Relaxed structures: InAs0.8125Sb0.1875/AlAs0.375Sb0.625 on In0.9375Al0.0625As(001)

Each layer is strained to the substrate's lattice, and an alloy is one quasirandom cell.

Bulk InAs0.8125Sb0.1875, strained in its (001) plane (InAs0.8125Sb0.1875), relaxed in r2SCAN+rVV10:
{"group": "Pmm2", "cell": {"a": 8.57, "b": 8.57, "c": 12.576}, "sites": [["As", "1a", 0, 0, 0.4378], ["As", "1c", 0.5, 0, 0.4376], ["As", "1c", 0.5, 0, 0.9372], ["As", "1d", 0.5, 0.5, 0.4375], ["As", "1d", 0.5, 0.5, 0.937], ["As", "4i", 0.2557, 0.2484, 0.6852], ["As", "4i", 0.2571, 0.2474, 0.1896], ["In", "2e", 0.2518, 0, 0.3152], ["In", "2e", 0.2616, 0, 0.808], ["In", "2f", 0.26, 0.5, 0.8065], ["In", "2f", 0.2619, 0.5, 0.3079], ["In", "2g", 0, 0.2402, 0.5685], ["In", "2g", 0, 0.25, 0.0763], ["In", "2h", 0.5, 0.2485, 0.0596], ["In", "2h", 0.5, 0.2498, 0.5584], ["Sb", "1a", 0, 0, 0.9378], ["Sb", "1b", 0, 0.5, 0.4371], ["Sb", "1b", 0, 0.5, 0.9379]]}

Bulk AlAs0.375Sb0.625, strained in its (001) plane (AlAs0.375Sb0.625), relaxed in r2SCAN+rVV10:
{"group": "Pm", "cell": {"a": 8.57, "b": 8.57, "c": 11.776, "beta": 90.0}, "sites": [["Al", "1a", 0.252, 0, 0.3123], ["Al", "1a", 0.2638, 0, 0.8181], ["Al", "1a", 0.7348, 0, 0.8221], ["Al", "1a", 0.7497, 0, 0.3256], ["Al", "1b", 0.2504, 0.5, 0.8077], ["Al", "1b", 0.2626, 0.5, 0.3045], ["Al", "1b", 0.7352, 0.5, 0.3174], ["Al", "1b", 0.7497, 0.5, 0.8123], ["Al", "2c", 0.0014, 0.2351, 0.5543], ["Al", "2c", 0.0144, 0.2492, 0.075], ["Al", "2c", 0.4873, 0.2367, 0.0658], ["Al", "2c", 0.4978, 0.2491, 0.5453], ["As", "1a", 0.0044, 0, 0.4309], ["As", "1a", 0.4951, 0, 0.9435], ["As", "1a", 0.4966, 0, 0.432], ["As", "1b", 0.4945, 0.5, 0.4327], ["As", "2c", 0.2552, 0.2462, 0.1937], ["Sb", "1a", 0.0033, 0, 0.942], ["Sb", "1b", 0.003, 0.5, 0.4329], ["Sb", "1b", 0.0043, 0.5, 0.9427], ["Sb", "1b", 0.4961, 0.5, 0.9429], ["Sb", "2c", 0.2539, 0.2452, 0.6822], ["Sb", "2c", 0.7455, 0.2454, 0.6826], ["Sb", "2c", 0.7467, 0.2461, 0.1912]]}

A superlattice of the two layers (24 Al, 31 As, 24 In and 17 Sb atoms), relaxed in r2SCAN:
96
Lattice="8.5701 0 0 0 8.5701 0 0 0 36.5213" pbc="T T T"
In 4.255 0.013 0.727
In 4.255 4.272 0.727
In 0.03 0.103 0.758
In 0.03 4.182 0.758
As 2.145 0.043 2.319
As 6.424 0.042 2.259
As 2.146 4.242 2.319
As 6.424 4.243 2.259
In 6.504 6.428 3.748
In 2.066 6.428 3.788
In 2.173 2.143 3.922
In 6.396 2.143 3.881
As 8.56 2.143 5.406
Sb 4.295 6.428 5.441
As 8.559 6.428 5.392
As 4.295 2.143 5.498
In 8.568 -0.001 6.949
In 8.568 4.286 6.949
In 4.287 0.071 7.12
In 4.287 4.214 7.12
As 2.083 0.01 8.582
As 6.487 0.01 8.579
As 2.083 4.275 8.582
As 6.487 4.276 8.579
In 2.044 2.143 10.144
In 6.529 2.143 10.129
In 2.056 6.428 10.131
In 6.517 6.428 10.118
Sb 4.296 2.143 11.791
As 8.562 2.143 11.775
Sb 4.296 6.428 11.794
As 8.562 6.428 11.776
In 8.555 0.011 13.326
In 8.555 4.274 13.326
In 4.308 0 13.553
In 4.308 4.285 13.553
As 2.075 0.016 14.946
As 2.075 4.269 14.946
As 6.505 0.015 15.021
As 6.505 4.271 15.021
In 2.036 6.428 16.446
In 2.092 2.143 16.51
In 6.479 2.143 16.611
In 6.554 6.428 16.552
As 4.235 2.143 18.074
Sb 4.247 6.428 18.123
As 0.054 2.143 18.19
As 0.065 6.428 18.193
Al 0.122 0.003 19.508
Al 4.167 0.132 19.517
Al 4.167 4.153 19.517
Al 0.122 4.282 19.508
Sb 6.423 0.036 20.942
Sb 6.423 4.249 20.942
As 2.15 0.035 20.976
As 2.15 4.25 20.976
Al 2.228 6.428 22.291
Al 2.136 2.143 22.385
Al 6.314 6.428 22.434
Al 6.439 2.143 22.535
As 0.033 2.143 23.813
As 4.254 2.143 23.786
Sb 0.021 6.428 23.831
As 4.238 6.428 23.79
Al 4.265 0.007 25.139
Al 4.265 4.278 25.139
Al 0.01 0.128 25.266
Al 0.01 4.157 25.266
Sb 2.18 0.041 26.773
Sb 6.384 0.039 26.777
Sb 2.18 4.244 26.773
Sb 6.384 4.246 26.777
Al 2.147 6.428 28.263
Al 6.424 6.428 28.314
Al 2.261 2.143 28.386
Al 6.294 2.143 28.428
Sb 0.025 2.143 29.857
As 4.244 2.143 29.87
Sb 0.035 6.428 29.864
Sb 4.253 6.428 29.86
Al 4.182 0.113 31.32
Al 4.182 4.172 31.32
Al 0.121 0.006 31.436
Al 0.121 4.279 31.436
As 2.194 0.032 32.832
Sb 6.395 0.033 32.82
As 2.194 4.253 32.832
Sb 6.395 4.252 32.82
Al 2.167 2.143 34.246
Al 2.265 6.428 34.152
Al 6.277 6.428 34.32
Al 6.419 2.143 34.416
As 0.047 2.143 35.617
Sb 0.03 6.428 35.629
As 4.249 2.143 35.666
As 4.225 6.428 35.684
